Relaxed structures: TiPd2Au4

Films of TiPd2Au4 with (100) faces were cut to different thicknesses. Each has the bulk's composition, and bare surfaces. Indices refer to the conventional cell of the ordered crystal (C2/m). The in-plane lattice was held at the bulk's, and all atoms relaxed.

The (100) surface of TiPd2Au4 (C2/m), 4.5 Å film, relaxed in r2SCAN:
7
Lattice="3.9184 0 0 0 6.4237 0 0 0 16.831" pbc="T T F"
Au 0 5.351 6.617
Au 1.959 3.327 7.152
Pd 0 1.348 7.774
Ti 1.959 5.82 8.415
Pd 0 3.868 9.057
Au 1.959 1.89 9.679
Au 0 6.289 10.214

The (100) surface of TiPd2Au4 (C2/m), 4.5 Å film, relaxed in PBEsol:
7
Lattice="3.9129 0 0 0 6.3479 0 0 0 16.831" pbc="T T F"
Au 0 5.264 6.643
Au 1.956 3.275 7.169
Pd 0 1.336 7.78
Ti 1.956 5.751 8.415
Pd 0 3.818 9.051
Au 1.956 1.879 9.662
Au 0 6.238 10.188

The (100) surface of TiPd2Au4 (C2/m), 9.0 Å film, relaxed in r2SCAN:
14
Lattice="3.9184 0 0 0 6.4237 0 0 0 21.3188" pbc="T T F"
Au 0 5.324 6.544
Au 1.959 3.292 7.124
Pd 0 1.298 7.787
Ti 1.959 5.884 8.38
Pd 0 3.94 8.977
Au 1.959 1.927 9.685
Au 0 0.012 10.335
Au 1.959 4.601 10.984
Au 0 2.686 11.634
Pd 1.959 0.672 12.342
Ti 0 5.152 12.939
Pd 1.959 3.315 13.532
Au 0 1.321 14.195
Au 1.959 5.712 14.775

The (100) surface of TiPd2Au4 (C2/m), 9.0 Å film, relaxed in PBEsol:
14
Lattice="3.9129 0 0 0 6.3479 0 0 0 21.3188" pbc="T T F"
Au 0 5.241 6.605
Au 1.956 3.253 7.178
Pd 0 1.298 7.815
Ti 1.956 5.81 8.403
Pd 0 3.88 9.014
Au 1.956 1.905 9.698
Au 0 0.011 10.334
Au 1.956 4.546 10.985
Au 0 2.653 11.621
Pd 1.956 0.678 12.305
Ti 0 5.096 12.915
Pd 1.956 3.26 13.504
Au 0 1.305 14.141
Au 1.956 5.665 14.714

The (100) surface of TiPd2Au4 (C2/m), 13.5 Å film, relaxed in r2SCAN:
21
Lattice="3.9184 0 0 0 6.4237 0 0 0 25.8067" pbc="T T F"
Au 0 5.293 6.542
Au 1.959 3.267 7.097
Pd 0 1.279 7.759
Ti 1.959 5.857 8.363
Pd 0 3.916 8.97
Au 1.959 1.921 9.665
Au 0 0.007 10.298
Au 1.959 4.589 10.949
Au 0 2.669 11.622
Pd 1.959 0.643 12.318
Ti 0 5.216 12.903
Pd 1.959 3.366 13.489
Au 0 1.34 14.185
Au 1.959 5.843 14.857
Au 0 4.002 15.509
Au 1.959 2.088 16.142
Pd 0 0.092 16.837
Ti 1.959 4.575 17.443
Pd 0 2.729 18.048
Au 1.959 0.742 18.709
Au 0 5.139 19.265

The (100) surface of TiPd2Au4 (C2/m), 13.5 Å film, relaxed in PBEsol:
21
Lattice="3.9129 0 0 0 6.3479 0 0 0 25.8067" pbc="T T F"
Au 0 5.209 6.631
Au 1.956 3.226 7.182
Pd 0 1.276 7.816
Ti 1.956 5.784 8.415
Pd 0 3.851 9.037
Au 1.956 1.894 9.707
Au 0 0.004 10.327
Au 1.956 4.534 10.978
Au 0 2.633 11.637
Pd 1.956 0.648 12.314
Ti 0 5.155 12.903
Pd 1.956 3.313 13.493
Au 0 1.328 14.169
Au 1.956 5.775 14.829
Au 0 3.957 15.48
Au 1.956 2.067 16.1
Pd 0 0.11 16.77
Ti 1.956 4.525 17.391
Pd 0 2.685 17.991
Au 1.956 0.735 18.625
Au 0 5.1 19.176
